Relaxed surfaces of Rh (Amm2)

Miller indices refer to the conventional cell with roughly a = 34.6 Å, b = 2.7 Å, c = 13.9 Å. A slab's termination, or an adsorbate's site, needn't be the most stable one. Unless it was free, the lattice is the bulk crystal's, which may come from another functional.

A (504) slab (Rh184), relaxed in r2SCAN with the first 118 atoms held:
184
Lattice="2.6834 0 0 1.3417 77.5594 0 0 0 30.5985" pbc="T T F"
Rh 1.342 16.457 11.431
Rh 2.683 69.966 11.392
Rh 1.342 9.407 11.547
Rh 2.683 38.635 11.541
Rh 2.683 62.684 11.586
Rh 2.683 7.234 11.678
Rh 2.683 14.139 11.724
Rh 2.683 72.616 11.79
Rh 1.342 60.372 11.88
Rh 1.342 29.042 12.035
Rh 2.683 41.293 11.952
Rh 1.342 11.866 12.065
Rh 2.683 58.063 12.171
Rh 2.683 75.271 12.189
Rh 2.683 26.726 12.335
Rh 2.683 43.941 12.338
Rh 1.342 31.706 12.431
Rh 1.342 55.754 12.481
Rh 1.342 0.373 12.587
Rh 1.342 24.422 12.625
Rh 2.683 46.6 12.718
Rh 1.342 34.359 12.83
Rh 2.683 53.466 12.767
Rh 2.683 22.108 12.922
Rh 1.342 3.048 12.967
Rh 1.342 51.154 12.995
Rh 1.342 68.344 13.073
Rh 1.342 19.796 13.216
Rh 1.342 37.021 13.223
Rh 1.342 5.674 13.399
Rh 2.683 66.028 13.373
Rh 2.683 17.47 13.515
Rh 1.342 71.01 13.468
Rh 1.342 39.668 13.622
Rh 1.342 63.725 13.664
Rh 1.342 8.358 13.831
Rh 1.342 15.172 13.805
Rh 1.342 73.657 13.87
Rh 1.342 42.326 14.026
Rh 2.683 61.416 13.956
Rh 2.683 12.86 14.085
Rh 2.683 30.088 14.113
Rh 1.342 59.107 14.256
Rh 1.342 76.317 14.264
Rh 1.342 27.774 14.41
Rh 1.342 44.998 14.408
Rh 2.683 32.754 14.506
Rh 2.683 56.804 14.546
Rh 2.683 1.423 14.656
Rh 2.683 25.472 14.701
Rh 2.683 49.754 14.662
Rh 1.342 47.582 14.793
Rh 1.342 54.486 14.838
Rh 2.683 35.404 14.905
Rh 1.342 23.16 14.995
Rh 2.683 4.081 15.067
Rh 2.683 69.39 15.15
Rh 2.683 52.213 15.18
Rh 2.683 20.851 15.286
Rh 2.683 38.059 15.304
Rh 1.342 67.074 15.45
Rh 2.683 6.729 15.453
Rh 2.683 72.053 15.546
Rh 1.342 18.542 15.596
Rh 2.683 40.721 15.702
Rh 2.683 64.769 15.74
Rh 2.683 9.388 15.832
Rh 2.683 16.254 15.881
Rh 2.683 74.706 15.944
Rh 1.342 62.455 16.036
Rh 1.342 13.942 16.11
Rh 2.683 43.396 16.081
Rh 1.342 31.132 16.188
Rh 2.683 60.143 16.331
Rh 2.683 77.368 16.338
Rh 2.683 28.816 16.488
Rh 2.683 46.021 16.514
Rh 1.342 33.798 16.583
Rh 1.342 57.818 16.63
Rh 1.342 2.456 16.737
Rh 1.342 26.513 16.779
Rh 2.683 48.705 16.945
Rh 2.683 55.519 16.92
Rh 1.342 36.445 16.985
Rh 1.342 5.114 17.141
Rh 2.683 24.204 17.071
Rh 1.342 53.208 17.199
Rh 1.342 70.436 17.228
Rh 1.342 21.895 17.37
Rh 1.342 39.105 17.379
Rh 1.342 7.786 17.522
Rh 2.683 68.121 17.525
Rh 1.342 73.101 17.621
Rh 2.683 19.592 17.661
Rh 2.683 12.542 17.777
Rh 1.342 41.77 17.771
Rh 1.342 65.82 17.815
Rh 1.342 10.37 17.908
Rh 1.342 17.274 17.953
Rh 1.342 75.752 18.02
Rh 2.683 63.508 18.11
Rh 1.342 44.428 18.181
Rh 2.683 15.001 18.294
Rh 2.683 32.178 18.265
Rh 2.683 0.847 18.418
Rh 1.342 61.199 18.4
Rh 1.342 29.862 18.564
Rh 1.342 47.077 18.568
Rh 2.683 34.841 18.661
Rh 2.683 58.889 18.71
Rh 2.683 3.509 18.817
Rh 2.683 27.557 18.855
Rh 1.342 49.735 18.947
Rh 1.342 56.601 18.996
Rh 2.683 37.494 19.059
Rh 2.683 6.184 19.196
Rh 1.342 25.243 19.151
Rh 2.683 54.289 19.224
Rh 2.683 2.52 7.311
Rh 2.683 5.129 7.682
Rh 1.342 26.909 7.961
Rh 2.683 24.651 8.233
Rh 1.342 29.589 8.358
Rh 1.342 22.339 8.53
Rh 2.683 75.838 8.567
Rh 1.342 0.874 8.814
Rh 2.683 20.042 8.813
Rh 1.342 32.249 8.752
Rh 1.342 17.757 9.112
Rh 1.342 34.913 9.147
Rh 1.342 3.553 9.276
Rh 2.683 15.451 9.408
Rh 1.342 37.577 9.548
Rh 1.342 6.224 9.647
Rh 1.342 13.209 9.669
Rh 1.342 71.571 9.84
Rh 1.342 40.242 9.95
Rh 2.683 10.961 9.952
Rh 2.683 27.989 9.957
Rh 1.342 74.198 10.083
Rh 1.342 25.685 10.28
Rh 2.683 30.658 10.349
Rh 1.342 42.867 10.336
Rh 1.342 76.884 10.533
Rh 2.683 23.372 10.563
Rh 2.683 33.31 10.745
Rh 1.342 45.499 10.757
Rh 2.683 1.969 10.913
Rh 1.342 21.064 10.856
Rh 2.683 35.972 11.141
Rh 2.683 67.276 11.071
Rh 2.683 18.762 11.164
Rh 2.683 4.633 11.306
Rh 1.342 65.013 11.333
Rh 2.683 71.485 19.292
Rh 2.683 22.949 19.4
Rh 2.683 40.164 19.372
Rh 1.342 69.168 19.589
Rh 1.342 20.632 19.694
Rh 2.683 74.138 19.669
Rh 2.683 42.81 19.772
Rh 2.683 66.871 19.88
Rh 2.683 18.372 19.993
Rh 2.683 76.819 20.134
Rh 1.342 16.12 20.232
Rh 2.683 45.474 20.177
Rh 1.342 64.561 20.167
Rh 1.342 1.88 20.372
Rh 2.683 62.252 20.471
Rh 2.683 48.127 20.557
Rh 1.342 59.95 20.744
Rh 1.342 52.793 20.843
Rh 2.683 50.659 20.968
Rh 2.683 57.621 21.047
Rh 1.342 55.28 21.388
Rh 1.342 72.503 21.354
Rh 2.683 70.226 21.628
Rh 1.342 75.142 21.631
Rh 1.342 67.911 21.915
Rh 2.683 65.604 22.208
Rh 1.342 63.303 22.499
Rh 2.683 60.979 22.79
Rh 1.342 58.707 23.079
Rh 2.683 56.444 23.31

A (104) slab (Rh138), relaxed in r2SCAN with the first 85 atoms held:
138
Lattice="2.6834 0 0 1.3417 69.6291 0 0 0 29.3921" pbc="T T F"
Rh 2.683 3.508 11.478
Rh 2.683 64.794 11.495
Rh 2.683 32.211 11.644
Rh 2.683 14.572 11.869
Rh 2.683 44.966 11.921
Rh 1.342 69.23 11.871
Rh 1.342 5.753 11.972
Rh 1.342 21.204 11.981
Rh 2.683 58.238 12.145
Rh 2.683 25.645 12.31
Rh 1.342 16.825 12.422
Rh 2.683 8.022 12.529
Rh 2.683 38.465 12.528
Rh 1.342 47.231 12.474
Rh 1.342 62.679 12.473
Rh 1.342 30.115 12.634
Rh 2.683 67.129 12.803
Rh 2.683 34.485 12.929
Rh 2.683 19.092 12.973
Rh 2.683 49.497 13.025
Rh 1.342 10.276 13.082
Rh 1.342 40.705 13.142
Rh 1.342 56.138 13.137
Rh 1.342 23.539 13.302
Rh 2.683 60.575 13.467
Rh 2.683 12.539 13.629
Rh 2.683 27.993 13.63
Rh 1.342 36.561 13.584
Rh 1.342 51.753 13.579
Rh 1.342 3.714 13.719
Rh 2.683 42.944 13.694
Rh 1.342 65.016 13.801
Rh 1.342 32.412 13.977
Rh 2.683 54.023 14.127
Rh 2.683 69.475 14.109
Rh 1.342 14.8 14.182
Rh 1.342 45.211 14.231
Rh 2.683 5.972 14.286
Rh 2.683 21.44 14.294
Rh 1.342 58.466 14.46
Rh 1.342 25.884 14.622
Rh 2.683 17.055 14.735
Rh 1.342 8.223 14.837
Rh 2.683 47.471 14.786
Rh 2.683 62.917 14.792
Rh 1.342 38.672 14.947
Rh 2.683 30.328 14.964
Rh 1.342 67.374 15.114
Rh 1.342 19.325 15.283
Rh 1.342 34.765 15.341
Rh 1.342 49.736 15.339
Rh 2.683 10.501 15.39
Rh 2.683 40.917 15.442
Rh 2.683 56.368 15.45
Rh 2.683 23.773 15.614
Rh 1.342 60.808 15.779
Rh 1.342 12.765 15.943
Rh 1.342 28.213 15.943
Rh 2.683 51.989 15.891
Rh 2.683 3.999 15.998
Rh 1.342 43.186 15.998
Rh 2.683 65.279 16.103
Rh 2.683 32.663 16.273
Rh 2.683 0.02 16.398
Rh 1.342 54.256 16.442
Rh 2.683 15.032 16.494
Rh 1.342 6.24 16.612
Rh 1.342 21.673 16.607
Rh 2.683 45.44 16.551
Rh 2.683 58.703 16.772
Rh 2.683 26.109 16.937
Rh 1.342 17.288 17.048
Rh 1.342 2.096 17.053
Rh 1.342 47.703 17.098
Rh 1.342 63.157 17.099
Rh 2.683 8.479 17.164
Rh 2.683 38.878 17.189
Rh 1.342 30.551 17.27
Rh 2.683 67.576 17.447
Rh 2.683 19.558 17.597
Rh 1.342 10.746 17.701
Rh 2.683 49.964 17.652
Rh 1.342 41.136 17.755
Rh 1.342 56.604 17.763
Rh 1.342 24.001 17.929
Rh 1.342 68.595 7.341
Rh 2.683 66.604 8.269
Rh 1.342 3.466 9.145
Rh 1.342 64.558 9.237
Rh 2.683 68.98 9.496
Rh 2.683 5.638 9.719
Rh 2.683 1.453 10.078
Rh 2.683 62.444 10.208
Rh 1.342 7.816 10.274
Rh 2.683 29.787 10.434
Rh 1.342 38.314 10.359
Rh 1.342 66.879 10.538
Rh 2.683 10.069 10.813
Rh 1.342 34.263 10.785
Rh 2.683 40.489 10.843
Rh 2.683 23.274 11.102
Rh 1.342 60.358 11.193
Rh 1.342 12.312 11.358
Rh 1.342 27.735 11.368
Rh 1.342 42.704 11.423
Rh 2.683 61.019 18.08
Rh 2.683 13.009 18.248
Rh 2.683 28.428 18.224
Rh 1.342 52.22 18.159
Rh 1.342 4.319 18.34
Rh 2.683 43.393 18.263
Rh 1.342 65.45 18.46
Rh 2.683 54.491 18.724
Rh 1.342 0.174 18.754
Rh 1.342 15.276 18.805
Rh 1.342 45.677 18.825
Rh 2.683 6.504 18.888
Rh 2.683 21.89 18.896
Rh 1.342 58.922 19.136
Rh 1.342 26.32 19.206
Rh 2.683 17.533 19.338
Rh 1.342 8.762 19.445
Rh 2.683 47.938 19.37
Rh 2.683 63.357 19.37
Rh 1.342 67.776 19.653
Rh 1.342 19.793 19.897
Rh 1.342 50.21 19.921
Rh 2.683 11.014 19.98
Rh 2.683 56.827 20.027
Rh 2.683 24.212 20.202
Rh 1.342 61.293 20.288
Rh 2.683 52.447 20.441
Rh 1.342 13.265 20.523
Rh 1.342 54.698 20.949
Rh 2.683 15.523 21.08
Rh 1.342 22.135 21.178
Rh 1.342 17.753 21.622
Rh 2.683 20.017 22.109

A (504) slab (Rh184), relaxed in r2SCAN with the first 106 atoms held:
184
Lattice="2.6834 0 0 1.3417 77.5594 0 0 0 29.8846" pbc="T T F"
Rh 1.342 17.716 11.457
Rh 1.342 34.924 11.475
Rh 1.342 3.594 11.624
Rh 2.683 63.938 11.621
Rh 1.342 68.918 11.717
Rh 2.683 15.407 11.767
Rh 1.342 37.586 11.874
Rh 1.342 61.634 11.911
Rh 1.342 6.252 12.004
Rh 1.342 13.119 12.053
Rh 1.342 71.571 12.116
Rh 2.683 59.32 12.208
Rh 2.683 10.807 12.281
Rh 1.342 40.26 12.253
Rh 2.683 27.997 12.359
Rh 1.342 57.008 12.502
Rh 1.342 74.233 12.509
Rh 1.342 25.681 12.659
Rh 1.342 42.886 12.685
Rh 2.683 30.663 12.754
Rh 2.683 54.682 12.801
Rh 2.683 23.378 12.95
Rh 1.342 76.88 12.908
Rh 1.342 45.57 13.117
Rh 1.342 52.384 13.091
Rh 1.342 21.069 13.243
Rh 2.683 33.31 13.157
Rh 2.683 1.978 13.312
Rh 2.683 50.072 13.371
Rh 2.683 67.3 13.399
Rh 2.683 18.759 13.542
Rh 2.683 35.97 13.55
Rh 2.683 4.651 13.694
Rh 1.342 64.986 13.696
Rh 1.342 16.457 13.832
Rh 2.683 69.966 13.792
Rh 1.342 9.407 13.948
Rh 2.683 38.635 13.942
Rh 2.683 62.684 13.987
Rh 2.683 7.234 14.079
Rh 2.683 14.139 14.124
Rh 2.683 72.616 14.191
Rh 1.342 60.372 14.281
Rh 1.342 29.042 14.436
Rh 2.683 41.293 14.353
Rh 1.342 11.866 14.466
Rh 2.683 58.063 14.572
Rh 2.683 75.271 14.59
Rh 2.683 26.726 14.736
Rh 2.683 43.941 14.739
Rh 1.342 31.706 14.832
Rh 1.342 55.754 14.882
Rh 1.342 0.373 14.988
Rh 1.342 24.422 15.026
Rh 2.683 46.6 15.118
Rh 1.342 34.359 15.23
Rh 2.683 53.466 15.168
Rh 2.683 22.108 15.322
Rh 1.342 3.048 15.367
Rh 1.342 51.154 15.396
Rh 1.342 68.344 15.474
Rh 1.342 19.796 15.617
Rh 1.342 37.021 15.624
Rh 1.342 5.674 15.8
Rh 2.683 66.028 15.774
Rh 2.683 17.47 15.916
Rh 1.342 71.01 15.869
Rh 1.342 39.668 16.023
Rh 1.342 63.725 16.065
Rh 1.342 8.358 16.231
Rh 1.342 15.172 16.206
Rh 1.342 73.657 16.271
Rh 1.342 42.326 16.427
Rh 2.683 61.416 16.357
Rh 2.683 12.86 16.485
Rh 2.683 30.088 16.514
Rh 1.342 59.107 16.656
Rh 1.342 76.317 16.665
Rh 1.342 27.774 16.811
Rh 1.342 44.998 16.809
Rh 2.683 32.754 16.907
Rh 2.683 56.804 16.947
Rh 2.683 1.423 17.057
Rh 2.683 25.472 17.101
Rh 2.683 49.754 17.063
Rh 1.342 47.582 17.194
Rh 1.342 54.486 17.239
Rh 2.683 35.404 17.306
Rh 1.342 23.16 17.396
Rh 2.683 4.081 17.467
Rh 2.683 52.213 17.581
Rh 2.683 69.39 17.551
Rh 2.683 20.851 17.687
Rh 2.683 38.059 17.704
Rh 2.683 6.729 17.854
Rh 1.342 67.074 17.85
Rh 2.683 72.053 17.947
Rh 1.342 18.542 17.996
Rh 2.683 40.721 18.103
Rh 2.683 64.769 18.141
Rh 2.683 9.388 18.233
Rh 2.683 16.254 18.282
Rh 2.683 74.706 18.345
Rh 1.342 62.455 18.437
Rh 1.342 13.942 18.51
Rh 2.683 43.396 18.482
Rh 1.342 64.126 7.243
Rh 2.683 61.87 7.516
Rh 1.342 66.805 7.64
Rh 1.342 59.563 7.813
Rh 1.342 69.464 8.035
Rh 2.683 57.268 8.095
Rh 1.342 54.988 8.392
Rh 1.342 72.124 8.432
Rh 2.683 52.69 8.705
Rh 1.342 74.787 8.831
Rh 1.342 50.458 8.975
Rh 1.342 43.402 9.103
Rh 2.683 31.203 9.152
Rh 2.683 48.225 9.212
Rh 2.683 65.203 9.239
Rh 1.342 77.453 9.238
Rh 2.683 33.863 9.482
Rh 2.683 2.514 9.626
Rh 1.342 62.901 9.564
Rh 2.683 67.873 9.632
Rh 2.683 60.591 9.848
Rh 2.683 36.516 9.874
Rh 2.683 5.15 10.043
Rh 2.683 70.523 10.031
Rh 1.342 58.284 10.14
Rh 2.683 39.165 10.271
Rh 1.342 26.913 10.354
Rh 2.683 55.987 10.446
Rh 2.683 73.183 10.426
Rh 2.683 24.656 10.621
Rh 2.683 41.8 10.577
Rh 1.342 29.553 10.656
Rh 1.342 53.694 10.726
Rh 1.342 46.663 10.776
Rh 2.683 75.841 10.826
Rh 1.342 22.329 10.919
Rh 2.683 44.488 11.007
Rh 2.683 51.37 11.037
Rh 1.342 32.263 11.101
Rh 1.342 0.938 11.246
Rh 2.683 20.026 11.203
Rh 1.342 66.258 11.313
Rh 1.342 49.075 11.38
Rh 1.342 31.144 18.576
Rh 2.683 60.161 18.687
Rh 2.683 77.376 18.658
Rh 2.683 28.825 18.875
Rh 2.683 45.984 18.914
Rh 1.342 33.789 18.956
Rh 1.342 57.843 18.98
Rh 1.342 2.463 19.058
Rh 1.342 26.527 19.165
Rh 2.683 48.554 19.338
Rh 2.683 55.578 19.281
Rh 1.342 36.474 19.418
Rh 1.342 5.128 19.464
Rh 2.683 24.217 19.454
Rh 1.342 53.325 19.523
Rh 1.342 39.119 19.699
Rh 1.342 7.78 19.844
Rh 1.342 21.907 19.757
Rh 2.683 19.605 20.03
Rh 2.683 12.445 20.13
Rh 1.342 41.779 20.091
Rh 1.342 10.31 20.255
Rh 1.342 17.274 20.334
Rh 1.342 44.365 20.519
Rh 2.683 32.155 20.644
Rh 2.683 14.933 20.674
Rh 1.342 29.881 20.915
Rh 2.683 34.798 20.919
Rh 1.342 46.986 20.897
Rh 2.683 27.565 21.202
Rh 1.342 25.259 21.495
Rh 2.683 22.959 21.785
Rh 1.342 20.634 22.076
Rh 2.683 18.362 22.364
Rh 1.342 16.099 22.595

A (302) slab (Rh92), relaxed in r2SCAN with the first 39 atoms held:
92
Lattice="2.6834 0 0 1.3417 40.4674 0 0 0 27.5764" pbc="T T F"
Rh 1.342 17.838 11.515
Rh 1.342 35.794 11.531
Rh 2.683 28.146 11.625
Rh 1.342 38.478 11.719
Rh 2.683 0.681 11.913
Rh 2.683 15.549 11.984
Rh 2.683 3.362 12.11
Rh 1.342 25.871 12.092
Rh 1.342 10.818 12.173
Rh 2.683 6.056 12.286
Rh 2.683 8.661 12.471
Rh 1.342 13.309 12.5
Rh 2.683 23.587 12.566
Rh 1.342 21.304 13.037
Rh 2.683 31.635 13.14
Rh 2.683 34.323 13.326
Rh 2.683 19.009 13.514
Rh 2.683 36.996 13.52
Rh 1.342 29.35 13.614
Rh 2.683 39.674 13.713
Rh 1.342 1.891 13.905
Rh 1.342 16.739 13.98
Rh 1.342 4.587 14.077
Rh 2.683 27.078 14.08
Rh 1.342 7.238 14.307
Rh 2.683 14.456 14.437
Rh 1.342 9.948 14.53
Rh 1.342 24.795 14.552
Rh 2.683 22.516 15.02
Rh 1.342 32.836 15.127
Rh 1.342 35.524 15.316
Rh 1.342 20.237 15.506
Rh 1.342 38.194 15.514
Rh 2.683 30.55 15.605
Rh 2.683 0.409 15.701
Rh 2.683 3.096 15.887
Rh 2.683 17.978 15.967
Rh 2.683 5.778 16.092
Rh 1.342 28.276 16.072
Rh 1.342 27.987 7.247
Rh 1.342 30.69 7.429
Rh 1.342 33.378 7.619
Rh 2.683 25.758 7.695
Rh 1.342 36.06 7.811
Rh 1.342 38.743 8.006
Rh 2.683 0.963 8.207
Rh 1.342 23.476 8.169
Rh 2.683 3.604 8.397
Rh 2.683 6.252 8.62
Rh 2.683 21.208 8.629
Rh 1.342 18.952 9.102
Rh 2.683 29.219 9.151
Rh 2.683 31.911 9.33
Rh 2.683 34.588 9.529
Rh 2.683 16.678 9.575
Rh 1.342 26.949 9.655
Rh 2.683 37.269 9.721
Rh 2.683 39.947 9.916
Rh 1.342 14.461 10.01
Rh 1.342 2.155 10.13
Rh 2.683 24.665 10.116
Rh 1.342 4.817 10.322
Rh 1.342 7.492 10.497
Rh 2.683 12.245 10.458
Rh 1.342 22.385 10.588
Rh 2.683 20.114 11.072
Rh 1.342 30.435 11.136
Rh 1.342 33.113 11.321
Rh 2.683 8.454 16.234
Rh 2.683 11.285 16.316
Rh 1.342 15.698 16.416
Rh 2.683 26.001 16.524
Rh 1.342 23.729 17.004
Rh 2.683 34.022 17.091
Rh 2.683 36.706 17.228
Rh 2.683 39.409 17.419
Rh 2.683 21.457 17.452
Rh 1.342 1.624 17.606
Rh 1.342 31.758 17.556
Rh 1.342 4.293 17.803
Rh 1.342 19.166 17.935
Rh 1.342 7.02 17.983
Rh 2.683 29.48 18.016
Rh 1.342 9.746 18.058
Rh 2.683 14.369 18.16
Rh 1.342 12.251 18.322
Rh 2.683 16.885 18.48
Rh 1.342 27.2 18.484
Rh 2.683 24.934 18.947
Rh 1.342 22.643 19.412
Rh 2.683 20.41 19.88
Rh 1.342 18.184 20.3

A (502) slab (Rh138), relaxed in r2SCAN with the first 58 atoms held:
138
Lattice="2.6834 0 0 1.3417 49.1505 0 0 0 28.8536" pbc="T T F"
Rh 2.683 12.852 11.396
Rh 2.683 43.376 11.457
Rh 1.342 22.44 11.641
Rh 2.683 3.812 11.702
Rh 1.342 37.554 11.832
Rh 2.683 10.214 11.854
Rh 1.342 19.791 12.101
Rh 2.683 47.117 12.085
Rh 2.683 7.56 12.323
Rh 2.683 29.416 12.389
Rh 1.342 41.284 12.462
Rh 1.342 17.154 12.561
Rh 1.342 1.721 12.706
Rh 2.683 26.733 12.83
Rh 2.683 35.434 12.781
Rh 1.342 14.504 13.031
Rh 1.342 45.017 13.097
Rh 1.342 5.459 13.342
Rh 2.683 24.105 13.252
Rh 1.342 11.861 13.494
Rh 2.683 39.178 13.474
Rh 2.683 21.448 13.74
Rh 1.342 48.772 13.718
Rh 1.342 9.21 13.962
Rh 1.342 31.026 13.961
Rh 2.683 42.906 14.117
Rh 2.683 18.798 14.205
Rh 2.683 3.366 14.347
Rh 1.342 28.385 14.444
Rh 1.342 37.131 14.518
Rh 2.683 16.153 14.668
Rh 2.683 46.674 14.725
Rh 1.342 34.634 14.806
Rh 1.342 25.75 14.916
Rh 2.683 7.108 14.98
Rh 2.683 13.513 15.13
Rh 1.342 40.818 15.121
Rh 1.342 1.269 15.357
Rh 1.342 23.099 15.369
Rh 2.683 10.86 15.602
Rh 2.683 32.615 15.619
Rh 1.342 20.447 15.842
Rh 1.342 44.581 15.751
Rh 1.342 5.014 15.986
Rh 2.683 30.043 16.072
Rh 2.683 38.714 16.118
Rh 1.342 17.8 16.311
Rh 1.342 48.324 16.372
Rh 1.342 8.759 16.617
Rh 2.683 27.387 16.556
Rh 2.683 42.502 16.747
Rh 1.342 15.162 16.769
Rh 2.683 2.914 17
Rh 2.683 24.739 17.015
Rh 1.342 12.508 17.238
Rh 1.342 34.363 17.304
Rh 2.683 46.232 17.377
Rh 2.683 22.101 17.476
Rh 2.683 14.825 7.323
Rh 1.342 42.187 7.281
Rh 1.342 2.587 7.54
Rh 1.342 24.401 7.568
Rh 2.684 36.365 7.63
Rh 2.684 12.2 7.735
Rh 1.342 45.928 7.907
Rh 1.342 21.767 7.981
Rh 2.683 9.56 8.188
Rh 2.684 40.147 8.208
Rh 1.342 19.157 8.431
Rh 2.684 0.534 8.471
Rh 2.683 6.91 8.645
Rh 1.341 34.354 8.561
Rh 1.342 16.522 8.776
Rh 2.684 43.86 8.768
Rh 2.684 4.293 8.997
Rh 2.683 26.057 9.098
Rh 1.342 38.093 9.092
Rh 1.342 13.829 9.314
Rh 2.683 47.612 9.391
Rh 1.341 32.018 9.502
Rh 2.683 23.415 9.553
Rh 1.342 11.179 9.758
Rh 1.342 41.763 9.832
Rh 2.681 29.832 9.902
Rh 2.683 20.775 10.011
Rh 1.342 2.184 10.076
Rh 1.342 8.549 10.206
Rh 2.683 36.012 10.173
Rh 2.684 18.118 10.439
Rh 1.342 45.473 10.446
Rh 1.342 5.886 10.667
Rh 1.342 27.7 10.675
Rh 2.684 39.628 10.841
Rh 2.683 15.495 10.914
Rh 2.684 0.056 11.081
Rh 1.342 25.08 11.187
Rh 1.342 33.933 11.174
Rh 2.683 31.877 11.819
Rh 2.683 36.298 16.599
Rh 2.683 6.693 17.612
Rh 1.342 31.687 17.745
Rh 1.342 40.438 17.776
Rh 2.683 19.461 17.947
Rh 1.342 0.841 17.993
Rh 1.342 29.044 18.197
Rh 2.683 10.42 18.253
Rh 1.342 37.785 18.346
Rh 2.683 16.841 18.42
Rh 1.342 44.142 18.398
Rh 1.342 4.565 18.613
Rh 1.342 26.393 18.659
Rh 2.684 14.177 18.861
Rh 1.342 47.86 19.006
Rh 1.342 23.766 19.114
Rh 1.341 8.292 19.3
Rh 2.683 33.415 19.427
Rh 2.684 42.035 19.448
Rh 1.34 35.647 19.533
Rh 1.342 21.112 19.56
Rh 2.684 2.435 19.691
Rh 2.684 30.634 19.847
Rh 2.684 39.471 19.807
Rh 1.342 12.061 19.933
Rh 1.341 18.421 20.091
Rh 2.683 45.773 20.069
Rh 2.683 6.209 20.222
Rh 2.683 28.027 20.214
Rh 1.342 15.84 20.484
Rh 1.342 0.37 20.605
Rh 2.683 25.382 20.689
Rh 2.683 9.989 20.783
Rh 1.342 43.702 20.935
Rh 1.342 4.157 21.146
Rh 2.684 22.749 21.136
Rh 1.341 32.268 21.274
Rh 2.684 13.78 21.392
Rh 2.684 20.118 21.549
Rh 1.342 47.476 21.543

A (001) slab (Rh92), relaxed in r2SCAN with the first 57 atoms held:
92
Lattice="2.6834 0 0 0 34.6395 0 0 0 31.4373" pbc="T T F"
Rh 0 1.944 11.849
Rh 0 32.696 11.849
Rh 0 8.537 11.871
Rh 0 15.119 11.871
Rh 0 19.521 11.871
Rh 0 26.103 11.871
Rh 1.342 4.134 12.638
Rh 1.342 10.734 12.642
Rh 1.342 17.32 12.646
Rh 1.342 23.906 12.642
Rh 1.342 30.505 12.638
Rh 0 6.318 13.413
Rh 0 12.928 13.419
Rh 0 21.711 13.419
Rh 0 28.322 13.413
Rh 1.342 2 14.144
Rh 1.342 32.64 14.144
Rh 1.342 8.53 14.191
Rh 1.342 15.116 14.195
Rh 1.342 19.524 14.195
Rh 1.342 26.11 14.191
Rh 0 0 15.004
Rh 0 4.167 14.979
Rh 0 10.727 14.968
Rh 0 17.32 14.968
Rh 0 23.912 14.968
Rh 0 30.472 14.979
Rh 1.342 12.927 15.743
Rh 1.342 21.712 15.743
Rh 1.342 6.34 15.753
Rh 1.342 28.3 15.753
Rh 0 8.542 16.514
Rh 0 15.116 16.52
Rh 0 19.523 16.52
Rh 0 26.098 16.514
Rh 0 1.963 16.572
Rh 0 32.676 16.572
Rh 1.342 4.148 17.288
Rh 1.342 10.735 17.293
Rh 1.342 17.32 17.293
Rh 1.342 23.905 17.293
Rh 1.342 30.492 17.288
Rh 0 6.349 18.07
Rh 0 12.933 18.069
Rh 0 21.707 18.069
Rh 0 28.29 18.07
Rh 1.342 1.944 18.822
Rh 1.342 8.537 18.845
Rh 1.342 15.119 18.844
Rh 1.342 19.521 18.844
Rh 1.342 26.103 18.845
Rh 1.342 32.696 18.822
Rh 0 4.134 19.612
Rh 0 10.734 19.616
Rh 0 17.32 19.62
Rh 0 23.906 19.616
Rh 0 30.505 19.612
Rh 0 2.103 7.318
Rh 0 32.536 7.318
Rh 1.342 0 7.981
Rh 1.342 4.23 8.095
Rh 1.342 30.409 8.095
Rh 0 6.353 8.847
Rh 0 28.287 8.847
Rh 1.342 1.923 9.619
Rh 1.342 8.555 9.595
Rh 1.342 26.084 9.595
Rh 1.342 32.717 9.619
Rh 0 4.136 10.346
Rh 0 30.503 10.346
Rh 0 10.736 10.361
Rh 0 23.904 10.361
Rh 1.342 6.355 11.108
Rh 1.342 12.922 11.136
Rh 1.342 21.717 11.136
Rh 1.342 28.284 11.108
Rh 1.342 6.327 20.342
Rh 1.342 28.312 20.342
Rh 1.342 12.932 20.382
Rh 1.342 21.707 20.382
Rh 0 8.545 21.124
Rh 0 15.122 21.145
Rh 0 19.518 21.145
Rh 0 26.094 21.124
Rh 1.342 10.74 21.894
Rh 1.342 17.32 21.928
Rh 1.342 23.899 21.894
Rh 0 12.938 22.667
Rh 0 21.702 22.667
Rh 1.342 15.109 23.432
Rh 1.342 19.531 23.432
Rh 0 17.32 24.143
